Relaxed structures from a DFT study of the reaction Hf-N + NH3 → Hf-NH2 + H-N of one molecule with one Hf-N bond in amorphous Hf2Si2O5N2

They can include metastable forms, forms that only their symmetry keeps from distorting, and reference structures, such as a clean host or a free molecule. Many lattices were held, and may come from another functional. Learned potentials proposed many of the starting structures, and made any amorphous part.

A cell of the film with the gas or its products, at a minimum along the reaction's path (3 H, 20 Hf, 21 N, 50 O and 20 Si atoms), relaxed in r2SCAN+rVV10:
114
Lattice="11.4538 0.45 -0.1206 0.4542 11.0337 -0.2322 -0.1188 -0.2239 11.1051" pbc="T T T"
O 10.358 7.368 -0.2
O 4.271 9.942 -0.16
O 1.858 6.763 -0.084
N 7.427 10.08 -0.073
Hf 5.313 0.278 -0.001
Si 10.361 0.769 0.013
N 7.702 6.58 0.016
N 4.507 6.994 0.144
Si 7.598 4.884 0.462
Hf 3.036 8.371 0.676
O 9.461 1.858 0.831
Hf 10.802 3.872 0.827
Si 6.084 6.82 0.758
Hf 2.248 0.917 0.878
O 0.7 8.615 1.013
O 0.211 0.196 1.113
O 4.15 1.369 1.315
O 2.958 4.288 1.35
O 8.775 4.294 1.421
N 6.218 5.212 1.425
O 11.589 5.491 1.397
Si 7.251 9.484 1.503
O 6.449 8.089 1.722
Hf 11.368 7.383 1.83
N 2.739 10.24 1.88
O 6.144 10.624 1.912
O 6.608 2.542 2.109
O 8.626 9.469 2.298
H 8.229 6.777 2.53
O 1.727 2.22 2.586
Hf 0.726 9.98 2.614
Hf 8.561 2.304 2.665
Si 2.772 3.535 2.747
O 1.731 7.03 2.773
O 10.468 3.535 2.961
O 4.124 8.418 3.029
Hf 5.99 4.268 3.197
O 10.908 9.073 3.237
Hf 5.456 1.212 3.252
O 4.267 3.061 3.285
Si 3.534 9.952 3.325
N 8.24 6.647 3.548
N 10.416 0.862 3.597
O 7.577 0.82 3.71
O 10.957 6.447 3.817
H 7.245 6.619 3.795
O 5.024 5.897 3.87
H 8.524 7.562 3.935
Hf 9.364 10.321 3.979
N 7.93 3.774 4.078
N 2.121 4.37 4.096
Hf 0.169 1.95 4.207
N 4.042 0.087 4.337
Hf 9.604 4.975 4.319
Si 4.512 7.375 4.297
N 2.121 9.941 4.419
Hf 1.44 6.288 4.559
O 5.769 8.09 4.981
O 8.192 9.06 4.959
O 5.912 2.554 5.157
N 3.119 7.388 5.261
O 1.899 2.184 5.618
N 10.521 3.344 5.566
Si 2.406 3.784 5.644
Si 2.288 8.789 5.744
Si 6.937 8.695 5.893
Hf 2.915 0.379 5.978
O 0.816 7.987 6.012
O 10.363 10.214 5.983
Hf 7.902 3.027 6.135
O 8.632 5.298 6.116
O 3.88 3.855 6.288
O 8.013 1.079 6.533
Si 5.043 2.783 6.529
O 1.613 4.98 6.482
O 6.398 10.039 6.563
O 9.954 7.514 6.665
Si 10.891 8.83 6.726
O 7.364 7.506 6.929
O 4.366 1.359 6.991
N 2.887 9.801 6.957
Si 10.757 3.437 7.249
Si 8.68 6.579 7.152
N 6.268 3.046 7.665
O 11.15 4.897 7.792
Hf 9.521 0.497 7.887
N 9.215 3.035 7.897
Hf 6.253 0.523 7.978
O 0.497 2.018 8.011
Si 1.11 5.198 8.098
O 11.05 9.492 8.21
O 0.747 6.715 8.445
N 8.757 5.856 8.685
N 8.429 10.921 8.696
O 5.357 10.498 8.885
Hf 3.396 9.951 8.967
Si 8.839 4.167 9.144
O 2.158 4.553 9.095
O 8.679 8.322 9.324
Si 5.988 3.219 9.41
N 10.685 1.023 9.576
Si 0.687 1.437 9.567
N 2.155 0.628 9.822
O 5.804 1.631 9.847
O 4.717 4.066 9.863
Hf 0.301 7.857 10.022
O 2.066 8.81 9.963
Si 8.565 9.81 9.952
N 7.442 3.78 10.08
Si 8.802 6.88 10.073
O 10.037 4.229 10.216
O 10.025 10.071 10.739
Hf 3.204 5.066 10.775
O 0.786 2.303 11.006

A cell of the film with the gas or its products, at a minimum along the reaction's path (3 H, 20 Hf, 21 N, 50 O and 20 Si atoms), relaxed in r2SCAN+rVV10:
114
Lattice="11.4538 0.45 -0.1206 0.4542 11.0337 -0.2322 -0.1188 -0.2239 11.1051" pbc="T T T"
O 10.364 7.341 -0.174
N 7.421 9.925 -0.234
N 7.685 6.631 -0.067
O 1.819 6.766 -0.061
Si 10.355 0.832 0.011
N 4.481 6.942 0.087
Si 7.725 4.963 0.499
Si 6.064 6.872 0.639
Hf 3.013 8.362 0.614
O 9.45 1.921 0.828
Hf 2.235 1.002 0.91
Hf 10.847 3.9 0.884
O 0.684 8.654 0.985
O 0.203 0.267 1.127
O 4.21 1.327 1.226
O 3.006 4.274 1.411
Si 7.295 9.419 1.378
O 0.247 5.037 1.539
N 6.336 5.336 1.514
O 8.872 4.493 1.554
O 6.421 8.083 1.668
O 6.199 10.591 1.731
Hf 11.384 7.382 1.799
N 2.771 10.248 1.792
O 6.669 2.674 2.217
H 6.909 5.871 2.228
O 8.677 9.391 2.155
O 1.805 2.233 2.647
Hf 0.734 9.998 2.592
Hf 8.626 2.186 2.751
Si 2.861 3.557 2.834
O 1.731 7.065 2.77
Hf 5.434 1.2 3.004
O 10.553 3.494 2.973
O 4.129 8.412 3.005
H 7.86 6.982 3.225
O 10.94 9.075 3.21
Si 3.566 9.959 3.248
O 4.347 3.033 3.34
Hf 6.185 4.309 3.472
O 7.517 0.697 3.62
N 10.384 0.844 3.604
N 7.783 6.114 3.77
O 10.924 6.464 3.769
O 4.895 5.857 3.862
Hf 9.331 10.21 3.902
N 4.119 0.086 4.218
N 8.116 3.517 4.204
N 2.185 4.407 4.158
Hf 9.593 4.97 4.25
Hf 0.202 1.918 4.265
Si 4.474 7.354 4.282
N 2.155 10.018 4.35
Hf 1.42 6.317 4.552
H 7.374 6.464 4.638
O 8.141 8.961 4.831
O 5.694 8.061 5.046
N 3.07 7.438 5.239
O 5.961 3.3 5.365
O 1.977 2.193 5.63
N 10.644 3.378 5.606
Si 2.384 3.827 5.721
Si 2.275 8.866 5.691
Si 6.937 8.676 5.849
Hf 3.059 0.426 5.898
O 0.794 8.085 5.972
O 10.252 10.232 5.953
O 8.71 5.269 6.144
Hf 7.936 3.152 6.251
O 1.52 5.036 6.484
O 6.481 10.048 6.532
O 7.94 1.181 6.564
O 3.745 3.939 6.579
Si 5.058 3.038 6.693
O 9.988 7.531 6.668
Si 10.869 8.888 6.697
O 4.559 1.465 6.775
O 7.4 7.494 6.896
N 2.898 9.894 6.885
Si 8.725 6.581 7.143
Si 10.822 3.465 7.287
Hf 6.273 0.573 7.925
Hf 9.521 0.559 7.858
N 6.271 3.104 7.853
O 11.167 4.907 7.905
O 0.57 2.053 8.04
N 9.287 3.035 7.961
Si 1.107 5.254 8.119
O 11.08 9.585 8.158
O 0.72 6.764 8.461
N 8.763 5.844 8.676
O 5.271 10.57 8.748
N 8.449 10.934 8.65
Hf 3.337 9.954 8.916
O 2.212 4.62 9.066
Si 8.874 4.168 9.196
O 8.907 8.324 9.251
N 10.692 1.065 9.575
Si 0.707 1.456 9.584
Si 6.031 3.175 9.578
N 2.157 0.625 9.878
O 5.901 1.562 9.921
O 2.015 8.813 9.926
Si 8.617 9.805 9.874
Si 8.846 6.886 10.04
Hf 0.228 7.919 10.007
O 4.75 3.975 10.102
N 7.503 3.768 10.198
O 10.032 4.305 10.301
O 10.028 10.125 10.727
Hf 3.16 5.038 10.81
O 4.217 9.539 10.8
Hf 5.642 10.958 10.754
O 0.809 2.353 11.008

A cell of the film after the reaction (3 H, 20 Hf, 21 N, 50 O and 20 Si atoms), relaxed in r2SCAN+rVV10:
114
Lattice="11.4538 0.45 -0.1206 0.4542 11.0337 -0.2322 -0.1188 -0.2239 11.1051" pbc="T T T"
O 10.388 7.333 -0.153
N 7.431 9.904 -0.2
O 1.826 6.762 -0.072
Si 10.377 0.817 0.011
N 7.727 6.569 0.036
N 4.493 6.916 0.13
Si 7.722 4.882 0.507
Hf 3.029 8.357 0.632
Si 6.077 6.806 0.706
O 9.476 1.903 0.83
Hf 2.255 1.006 0.921
Hf 10.857 3.891 0.892
H 5.464 4.538 1.028
O 0.703 8.65 0.995
O 0.228 0.259 1.125
O 4.238 1.325 1.222
O 3.043 4.275 1.401
N 6.216 5.143 1.374
Si 7.289 9.391 1.414
O 0.237 5.039 1.546
O 8.843 4.394 1.577
O 6.437 8.035 1.707
Hf 11.392 7.389 1.817
N 2.791 10.253 1.796
O 6.197 10.571 1.759
O 6.707 2.685 2.242
O 8.679 9.371 2.181
O 1.83 2.241 2.643
Hf 0.755 10.003 2.602
Hf 8.661 2.189 2.755
Si 2.9 3.557 2.833
H 7.907 6.652 2.774
O 1.757 7.062 2.758
Hf 5.459 1.221 3.007
O 10.59 3.508 2.986
O 4.151 8.425 3.006
O 10.959 9.078 3.216
O 4.38 3.039 3.326
Si 3.589 9.97 3.252
Hf 6.316 4.394 3.477
O 7.544 0.696 3.623
N 10.411 0.847 3.611
N 7.84 6.077 3.617
O 4.941 5.875 3.834
O 10.962 6.471 3.79
Hf 9.343 10.206 3.91
N 4.135 0.101 4.22
N 8.181 3.501 4.232
N 2.217 4.41 4.153
Hf 0.229 1.923 4.277
Hf 9.624 4.98 4.271
H 7.514 6.756 4.306
Si 4.508 7.362 4.275
N 2.176 10.019 4.355
Hf 1.459 6.317 4.547
O 8.172 8.957 4.867
O 5.734 8.055 5.041
N 3.103 7.443 5.235
O 5.999 3.344 5.357
O 2.002 2.195 5.633
N 10.678 3.382 5.622
Si 2.407 3.829 5.717
Si 2.298 8.866 5.694
Hf 3.084 0.427 5.904
Si 6.951 8.684 5.87
O 0.817 8.08 5.979
O 10.278 10.228 5.962
O 8.695 5.304 6.132
Hf 7.963 3.15 6.261
O 1.529 5.036 6.473
O 6.468 10.063 6.52
O 7.954 1.175 6.583
O 3.767 3.949 6.573
Si 5.085 3.053 6.67
O 9.995 7.53 6.689
Si 10.889 8.879 6.705
O 4.589 1.478 6.755
O 7.403 7.524 6.942
N 2.915 9.893 6.892
Si 8.719 6.594 7.165
Si 10.847 3.466 7.301
N 6.281 3.102 7.848
Hf 9.526 0.537 7.871
Hf 6.28 0.571 7.931
O 11.17 4.919 7.912
N 9.311 3.036 7.968
O 0.6 2.068 8.058
Si 1.111 5.265 8.104
O 11.083 9.576 8.171
O 0.734 6.774 8.458
N 8.747 5.839 8.698
N 8.45 10.904 8.661
O 5.283 10.554 8.755
Hf 3.346 9.947 8.924
O 2.223 4.625 9.039
Si 8.877 4.16 9.199
O 8.898 8.293 9.298
N 10.711 1.056 9.575
Si 0.725 1.452 9.591
Si 6.027 3.157 9.563
N 2.174 0.621 9.89
O 5.899 1.546 9.917
O 2.026 8.809 9.939
Si 8.62 9.784 9.897
Hf 0.237 7.918 10.017
O 4.738 3.945 10.104
Si 8.855 6.853 10.091
N 7.508 3.732 10.181
O 10.014 4.318 10.327
O 10.044 10.112 10.731
Hf 3.133 5.049 10.791
O 4.234 9.516 10.806
Hf 5.657 10.934 10.764
O 0.817 2.358 11.011

A cell of the film with the gas or its products, at a minimum along the reaction's path (3 H, 20 Hf, 21 N, 50 O and 20 Si atoms), relaxed in r2SCAN+rVV10:
114
Lattice="11.4538 0.45 -0.1206 0.4542 11.0337 -0.2322 -0.1188 -0.2239 11.1051" pbc="T T T"
O 10.381 7.316 -0.24
O 4.33 9.916 -0.187
N 7.457 10.071 -0.159
N 7.712 6.537 -0.087
O 1.963 6.734 -0.145
Si 10.425 0.733 0.004
N 4.583 6.976 0.152
Si 7.651 4.849 0.413
Si 6.164 6.813 0.74
Hf 3.09 8.313 0.666
O 9.547 1.842 0.827
Hf 10.881 3.861 0.81
Hf 2.318 0.854 0.862
O 0.657 8.534 0.991
O 0.272 0.129 1.103
O 4.212 1.366 1.266
O 3.015 4.259 1.314
O 8.855 4.274 1.36
N 6.317 5.214 1.432
Si 7.323 9.538 1.436
O 11.613 5.489 1.456
O 6.597 8.099 1.677
O 6.199 10.647 1.844
H 8.342 7.347 1.934
Hf 11.217 7.364 1.862
N 2.791 10.178 1.856
O 6.702 2.563 2.105
O 8.709 9.636 2.198
H 8.844 5.928 2.447
N 9.069 6.931 2.519
O 1.835 2.165 2.575
Hf 8.641 2.294 2.649
Hf 0.781 9.875 2.586
Si 2.861 3.506 2.716
O 1.691 7.09 2.77
O 10.587 3.452 2.947
O 4.197 8.381 2.996
Hf 5.526 1.221 3.204
O 4.362 3.053 3.247
Hf 6.094 4.288 3.217
O 10.926 9.038 3.279
Si 3.607 9.919 3.295
H 8.895 7.328 3.452
N 10.504 0.789 3.577
O 7.638 0.85 3.727
O 5.056 5.867 3.858
N 8.08 3.843 4.047
Hf 9.414 10.294 3.974
Hf 0.31 1.824 4.146
N 2.206 4.338 4.061
O 11.046 6.376 4.053
N 4.581 11.095 4.053
Si 4.582 7.354 4.28
N 2.2 9.933 4.399
Hf 9.896 4.8 4.453
Hf 1.548 6.276 4.515
O 8.303 8.848 4.791
O 5.811 8.09 4.967
O 6.014 2.608 5.108
N 3.198 7.384 5.254
O 2.003 2.145 5.592
N 10.69 3.229 5.565
Si 2.488 3.754 5.61
Si 2.358 8.777 5.728
Si 7.075 8.595 5.795
Hf 3.014 0.35 5.943
O 0.891 7.987 5.997
O 10.384 10.168 5.984
Hf 7.973 2.999 6.111
O 8.774 5.246 6.096
O 3.958 3.828 6.265
O 8.101 1.06 6.489
Si 5.139 2.781 6.487
O 1.708 4.939 6.463
O 6.643 9.976 6.486
O 10.042 7.486 6.69
Si 10.968 8.802 6.719
O 4.502 1.327 6.909
O 7.448 7.416 6.862
N 2.958 9.796 6.934
Si 8.781 6.533 7.126
Si 10.869 3.378 7.257
N 6.359 3.05 7.621
O 11.239 4.858 7.751
Hf 6.325 0.458 7.915
Hf 9.602 0.475 7.871
N 9.308 2.992 7.864
O 0.604 1.98 8.02
Si 1.204 5.159 8.068
O 11.138 9.466 8.201
O 0.838 6.673 8.421
N 8.837 5.804 8.653
N 8.503 10.914 8.66
O 5.404 10.453 8.803
Hf 3.438 9.903 8.948
Si 8.931 4.12 9.12
O 2.237 4.504 9.079
O 8.727 8.297 9.274
Si 6.071 3.19 9.363
N 10.759 0.996 9.57
Si 0.766 1.397 9.575
N 2.237 0.594 9.812
O 5.852 1.602 9.776
O 4.822 4.06 9.837
Si 8.621 9.791 9.901
N 7.532 3.717 10.05
Si 8.838 6.851 10.016
Hf 0.362 7.792 10.012
O 2.098 8.806 9.981
O 10.146 4.174 10.173
Hf 3.291 5.037 10.747
O 10.059 10.054 10.711
Hf 5.23 0.041 11.033
O 0.866 2.255 11.021

A cell of the film with the gas or its products, at a minimum along the reaction's path (3 H, 20 Hf, 21 N, 50 O and 20 Si atoms), relaxed in r2SCAN+rVV10:
114
Lattice="11.4538 0.45 -0.1206 0.4542 11.0337 -0.2322 -0.1188 -0.2239 11.1051" pbc="T T T"
O 10.386 7.303 -0.201
O 4.349 9.912 -0.198
N 7.733 6.525 -0.083
O 1.992 6.752 -0.142
N 7.486 10.055 -0.15
Si 10.434 0.735 -0.033
N 4.605 6.989 0.138
Si 7.634 4.838 0.379
Si 6.187 6.822 0.734
Hf 3.113 8.317 0.669
Hf 2.303 0.879 0.845
O 9.537 1.822 0.793
Hf 10.88 3.914 0.805
O 0.612 8.533 1.014
O 0.278 0.13 1.06
O 4.214 1.339 1.257
O 8.82 4.21 1.304
O 3.037 4.266 1.314
N 6.292 5.199 1.39
Si 7.369 9.495 1.448
O 11.627 5.509 1.53
O 6.621 8.074 1.696
N 2.788 10.203 1.839
Hf 11.179 7.382 1.945
O 6.244 10.62 1.853
O 6.651 2.557 2.049
H 8.481 6.51 2.168
O 8.747 9.609 2.229
O 1.758 2.194 2.533
Hf 8.621 2.332 2.543
Hf 0.787 9.898 2.568
Si 2.8 3.502 2.701
O 1.702 7.121 2.77
O 10.508 3.526 2.938
N 9.211 6.607 2.874
O 4.216 8.43 2.966
Hf 5.908 4.268 3.132
Hf 5.542 1.196 3.19
O 4.283 2.989 3.242
O 10.957 9.069 3.327
Si 3.602 9.956 3.281
H 8.087 4.867 3.408
H 8.901 7.406 3.449
N 10.511 0.829 3.519
O 7.677 0.917 3.69
O 4.905 5.873 3.754
N 7.939 3.977 3.938
Hf 9.449 10.349 3.982
Hf 0.232 1.892 4.149
N 2.185 4.333 4.058
Si 4.63 7.399 4.227
N 4.128 0.084 4.276
O 11.235 6.484 4.338
Hf 9.94 5.067 4.354
N 2.211 9.96 4.394
Hf 1.72 6.32 4.531
O 5.984 7.976 4.821
O 8.342 8.996 4.888
O 6.054 2.6 5.049
N 3.31 7.485 5.28
N 10.544 3.237 5.526
O 1.957 2.172 5.595
Si 2.497 3.759 5.605
Si 2.398 8.837 5.739
Si 7.076 8.625 5.791
Hf 3.003 0.396 5.927
O 8.791 5.341 6.02
O 0.973 8.006 6.039
O 10.489 10.215 5.974
Hf 8.048 3.022 6.064
O 4 3.816 6.182
O 8.141 1.074 6.431
Si 5.186 2.78 6.429
O 6.491 9.969 6.45
O 1.801 4.969 6.488
O 10.055 7.552 6.699
Si 11.029 8.832 6.722
O 4.52 1.348 6.878
O 7.46 7.478 6.886
N 2.965 9.87 6.942
Si 8.798 6.587 7.11
Si 10.842 3.401 7.201
N 6.398 3.053 7.571
O 11.246 4.883 7.664
Hf 9.606 0.476 7.848
N 9.292 3.027 7.847
Hf 6.298 0.438 7.897
O 0.579 2.012 7.99
Si 1.207 5.168 8.064
O 11.166 9.487 8.211
O 0.83 6.673 8.445
N 8.849 5.826 8.628
N 8.489 10.876 8.607
O 5.399 10.46 8.809
Hf 3.421 9.928 8.958
Si 8.925 4.149 9.099
O 2.2 4.498 9.108
Si 6.072 3.19 9.312
O 8.764 8.286 9.279
N 10.745 1.029 9.54
Si 0.749 1.435 9.549
O 5.855 1.603 9.742
N 2.218 0.624 9.803
O 4.814 4.059 9.78
Si 8.629 9.783 9.88
N 7.52 3.73 10.007
Si 8.862 6.842 10.024
Hf 0.356 7.797 10.039
O 2.086 8.833 10.005
O 10.135 4.22 10.165
Hf 3.307 5.046 10.735
O 10.072 10.059 10.673
Hf 5.254 0.029 11.037
O 0.839 2.29 11

A cell of the film after the reaction (3 H, 20 Hf, 21 N, 50 O and 20 Si atoms), relaxed in r2SCAN+rVV10:
114
Lattice="11.4538 0.45 -0.1206 0.4542 11.0337 -0.2322 -0.1188 -0.2239 11.1051" pbc="T T T"
N 7.719 6.556 -0.159
O 10.372 7.306 -0.237
O 1.988 6.734 -0.135
O 4.268 9.985 -0.118
N 7.505 10.088 -0.118
Hf 5.35 0.25 0.036
Si 10.425 0.734 -0.031
N 4.591 7.061 0.083
Si 7.621 4.875 0.294
Si 6.183 6.88 0.652
Hf 3.065 8.302 0.738
Hf 2.294 0.857 0.845
O 9.503 1.809 0.796
Hf 10.869 3.951 0.755
O 0.593 8.534 1.033
O 0.263 0.142 1.067
N 6.229 5.223 1.227
O 4.186 1.359 1.316
O 3.102 4.297 1.311
O 8.785 4.255 1.259
O 11.616 5.538 1.484
Si 7.405 9.525 1.485
O 6.65 8.088 1.66
N 2.755 10.219 1.883
O 6.253 10.633 1.897
O 6.645 2.578 2.015
Hf 11.176 7.404 1.978
H 8.438 6.573 2.13
O 8.751 9.663 2.309
O 1.774 2.233 2.508
Hf 8.608 2.401 2.503
Hf 0.775 9.917 2.604
Si 2.845 3.511 2.685
O 1.761 7.135 2.741
N 9.174 6.699 2.821
O 10.457 3.558 2.881
Hf 5.927 4.319 2.966
O 4.242 8.456 2.951
O 4.334 3.027 3.248
Hf 5.548 1.22 3.252
Si 3.597 9.964 3.304
H 8.88 7.521 3.369
O 10.966 9.088 3.363
N 10.573 0.867 3.553
O 7.716 0.981 3.646
O 4.996 5.913 3.692
N 7.833 3.988 4.02
Hf 0.238 1.977 4.119
N 2.245 4.34 4.051
Hf 9.483 10.445 4.074
Hf 9.838 5.121 4.22
O 11.254 6.453 4.199
Si 4.682 7.417 4.199
N 4.094 0.115 4.301
N 2.228 9.9 4.43
Hf 1.745 6.311 4.497
H 7.621 4.843 4.567
O 6.032 8.018 4.783
O 8.374 9.076 4.947
O 6.044 2.305 5.13
N 3.372 7.44 5.261
N 10.532 3.307 5.468
O 1.948 2.185 5.578
Si 2.546 3.753 5.598
Si 7.086 8.673 5.794
Si 2.453 8.772 5.759
Hf 2.922 0.366 5.942
O 8.767 5.432 5.924
Hf 8.079 2.822 6.011
O 10.642 10.152 5.97
O 1.046 7.9 6.052
O 8.499 0.945 6.178
O 4.061 3.741 6.165
O 6.46 10.004 6.445
Si 5.167 2.624 6.466
O 1.853 4.959 6.487
O 10.087 7.538 6.677
Si 11.111 8.767 6.729
O 7.464 7.527 6.889
O 4.395 1.275 6.995
N 2.976 9.809 6.977
Si 10.829 3.406 7.143
Si 8.797 6.616 7.065
N 6.414 2.814 7.592
O 11.27 4.864 7.651
Hf 9.678 0.375 7.843
N 9.273 3.031 7.784
O 0.54 1.976 7.947
Hf 6.18 0.369 8.018
Si 1.226 5.154 8.052
O 11.195 9.452 8.219
O 0.841 6.66 8.438
N 8.853 5.838 8.574
N 8.48 10.876 8.559
O 5.385 10.38 8.911
Si 8.914 4.156 9.03
Hf 3.382 9.909 9.002
O 2.212 4.498 9.113
Si 6.07 3.129 9.312
O 8.738 8.312 9.252
N 10.735 1.031 9.542
Si 0.733 1.445 9.53
O 4.815 4.041 9.706
N 2.197 0.627 9.787
O 5.824 1.577 9.85
N 7.515 3.736 9.946
Si 8.614 9.804 9.868
Si 8.862 6.862 9.969
O 10.113 4.219 10.113
Hf 0.361 7.758 10.058
O 2.06 8.84 10.064
Hf 3.348 5.061 10.711
O 10.065 10.063 10.653
O 0.826 2.308 10.977

A cell of the film with the gas or its products, at a minimum along the reaction's path (3 H, 20 Hf, 21 N, 50 O and 20 Si atoms), relaxed in r2SCAN+rVV10:
114
Lattice="11.173 -0.1768 -0.0694 -0.1798 10.9036 -0.0753 -0.0705 -0.0753 11.4822" pbc="T T T"
O 7.763 0.879 0.038
O 3.406 8.666 0.246
O 4.926 5.026 0.369
O 9.655 6.159 0.416
N 5.823 7.536 0.555
Hf 9.84 8.308 0.699
N 6.699 3.349 0.938
O 0.75 4.643 0.871
O 4.216 0.247 0.966
O 10.329 10.219 1.008
Hf 3.88 6.681 1.054
Si 7.525 1.948 1.277
O 6.965 9.875 1.485
O 1.391 1.451 1.58
Si 6.763 8.226 1.739
O 9.003 2.141 1.951
O 0.101 7.604 1.982
O 8.318 7.722 2.022
Si 0.402 0.242 2.075
O 3.255 4.913 2.109
Hf 1.911 3.466 2.214
Hf 10.563 5.453 2.229
O 3.666 2.393 2.446
Hf 5.105 3.902 2.351
O 6.56 1.379 2.487
Hf 3.212 0.441 2.673
O 5.828 5.71 2.816
N 3.264 7.57 2.847
N 1.272 10.105 2.815
O 8.787 5.13 2.914
N 11.088 3.575 3.086
Si 10.004 2.303 3.183
O 10.803 0.81 3.311
N 6.253 8.28 3.369
Hf 1.404 8.049 3.521
Hf 6.362 10.725 3.543
N 4.34 10.022 3.602
Hf 7.445 6.322 3.715
Si 4.548 8.262 3.68
O 2.192 3.644 4.267
O 5.488 3.598 4.304
O 8.316 0.029 4.439
N 0.255 6.366 4.454
O 10.725 8.722 4.578
O 9.409 2.412 4.708
N 2.637 0.861 4.796
H 7.308 8.77 4.948
Hf 0.573 10.698 4.882
O 8.919 6.801 5.147
Si 2.321 2.407 5.336
Hf 0.181 4.29 5.266
Si 10.448 7.307 5.346
O 4.399 7.874 5.266
O 1.963 9.201 5.294
O 5.739 0.747 5.453
Si 9.047 0.984 5.531
Hf 3.733 10.17 5.602
Si 5.695 4.406 5.66
N 6.815 5.708 5.7
O 0.812 2.48 5.943
N 7.362 8.702 5.967
N 10.395 0.225 6.203
O 4.351 5.322 6.188
H 8.348 8.573 6.175
H 7.105 9.612 6.345
O 3.296 2.939 6.508
O 7.991 1.477 6.641
O 1.744 5.136 6.564
Si 6.362 1.582 6.754
O 5.209 9.412 6.818
N 5.923 3.25 6.915
N 10.206 4.619 6.901
Hf 5.641 7.338 6.859
Si 3.184 4.483 6.952
Hf 8.523 5.873 7.085
N 10.322 7.376 7.122
O 3.446 0.066 7.52
Si 10.658 0.326 7.874
Hf 0.598 6.106 7.941
O 6.042 0.851 8.164
O 7.612 7.599 8.199
O 7.948 4.103 8.299
O 5.98 5.713 8.299
O 1.041 0.175 8.38
Si 6.295 4.098 8.363
O 3.328 4.527 8.55
O 1.834 7.55 8.491
O 9.533 10.12 8.483
O 10.367 1.731 8.57
Hf 4.866 10.134 8.593
Si 2.553 0.463 8.833
Hf 9.96 3.566 8.789
O 4.948 7.979 8.773
Hf 9.434 8.267 8.926
O 3.073 1.936 9.232
O 9.321 6.069 9.305
N 0.511 4.794 9.504
Si 3.665 3.382 9.677
N 5.438 3.493 9.758
N 2.99 10.201 9.855
Hf 6.383 7.497 10.092
Hf 1.825 8.191 10.3
O 10.947 8.184 10.425
N 5.631 9.848 10.545
O 9.205 3.745 10.659
Si 8.867 5.3 10.695
O 7.201 5.459 10.731
N 8.115 8.781 10.747
O 2.667 3.724 10.936
Si 1.468 4.917 10.908
Si 6.103 4.221 11.174
N 2.232 6.408 11.164
Si 4.03 9.981 11.238
Si 7.125 10.132 11.323

A cell of the film with the gas or its products, at a minimum along the reaction's path (3 H, 20 Hf, 21 N, 50 O and 20 Si atoms), relaxed in r2SCAN+rVV10:
114
Lattice="11.173 -0.1768 -0.0694 -0.1798 10.9036 -0.0753 -0.0705 -0.0753 11.4822" pbc="T T T"
O 7.701 0.766 0.114
O 3.326 8.576 0.226
O 4.807 4.9 0.407
O 9.593 6.069 0.399
N 5.753 7.414 0.529
Hf 9.779 8.218 0.645
O 0.653 4.589 0.841
O 4.062 0.17 0.924
N 6.517 3.154 1.026
Hf 3.781 6.592 1.046
O 10.287 10.108 1.041
Si 7.377 1.77 1.399
O 1.328 1.369 1.527
O 6.941 9.714 1.492
Si 6.697 8.09 1.735
O 8.86 2.123 2.019
O 0.038 7.554 1.965
O 8.259 7.59 1.994
Si 0.361 0.18 2.082
O 3.138 4.843 2.119
Hf 1.81 3.37 2.16
Hf 10.486 5.401 2.23
Hf 4.977 3.819 2.409
O 3.576 2.304 2.462
O 6.443 1.102 2.553
Hf 3.223 0.342 2.706
O 5.759 5.597 2.849
N 3.176 7.497 2.846
N 1.229 10.058 2.855
N 11.041 3.528 3.025
O 8.732 5.059 2.962
Si 9.937 2.265 3.18
O 10.793 0.801 3.309
N 6.179 8.122 3.363
Hf 1.32 7.994 3.533
N 4.344 9.917 3.635
Hf 7.367 6.236 3.743
Si 4.479 8.149 3.689
Hf 6.459 10.48 3.734
O 8.383 0.476 4.235
O 2.11 3.542 4.236
O 5.362 3.503 4.369
N 0.129 6.321 4.472
O 10.65 8.695 4.624
N 2.639 0.771 4.832
O 9.546 2.579 4.78
Hf 0.564 10.665 4.903
Hf 0.103 4.187 5.241
O 8.768 6.845 5.201
H 8.612 9.411 5.216
Si 2.297 2.33 5.32
O 4.296 7.772 5.286
O 1.918 9.132 5.31
Si 10.334 7.268 5.365
O 5.741 0.621 5.523
Si 9.068 1.139 5.525
N 7.621 9.373 5.476
Hf 3.739 10.032 5.613
Si 5.624 4.298 5.717
N 6.721 5.617 5.74
H 7.481 8.412 5.765
O 0.803 2.402 5.962
N 10.328 0.229 6.174
O 4.302 5.254 6.296
H 7.536 9.905 6.343
O 3.273 2.872 6.489
O 1.693 5.043 6.532
O 7.986 1.546 6.642
Si 6.352 1.494 6.791
O 5.321 9.208 6.817
N 10.135 4.573 6.907
N 5.849 3.15 6.978
Si 3.101 4.386 6.981
Hf 5.44 7.135 6.963
Hf 8.403 5.812 7.108
N 10.265 7.307 7.144
O 3.55 -0.022 7.518
Si 10.674 0.283 7.83
O 7.476 7.648 7.83
Hf 0.556 6.063 7.87
O 1.079 0.054 8.184
O 6.12 0.711 8.192
O 7.9 3.973 8.322
Si 6.255 3.962 8.436
O 6.009 5.605 8.407
O 1.842 7.461 8.446
O 9.545 10.105 8.482
O 10.496 1.681 8.585
O 3.234 4.427 8.576
Hf 4.913 9.994 8.585
Si 2.556 0.343 8.77
Hf 9.921 3.482 8.754
O 4.894 7.821 8.85
Hf 9.306 8.244 8.835
O 2.991 1.831 9.213
O 8.907 6.145 9.36
N 0.374 4.842 9.491
Si 3.565 3.27 9.694
N 5.342 3.367 9.8
N 2.944 10.075 9.797
Hf 6.379 7.296 10.129
Hf 1.758 8.108 10.255
O 10.853 8.099 10.338
O 9.175 3.68 10.621
N 5.549 9.791 10.569
Si 8.75 5.205 10.714
N 8.019 8.686 10.687
O 2.524 3.629 10.914
Si 1.36 4.869 10.889
O 7.09 5.261 10.861
N 2.164 6.333 11.141
Si 3.942 9.896 11.213
Si 5.978 4.044 11.257
Si 7.042 10.029 11.346
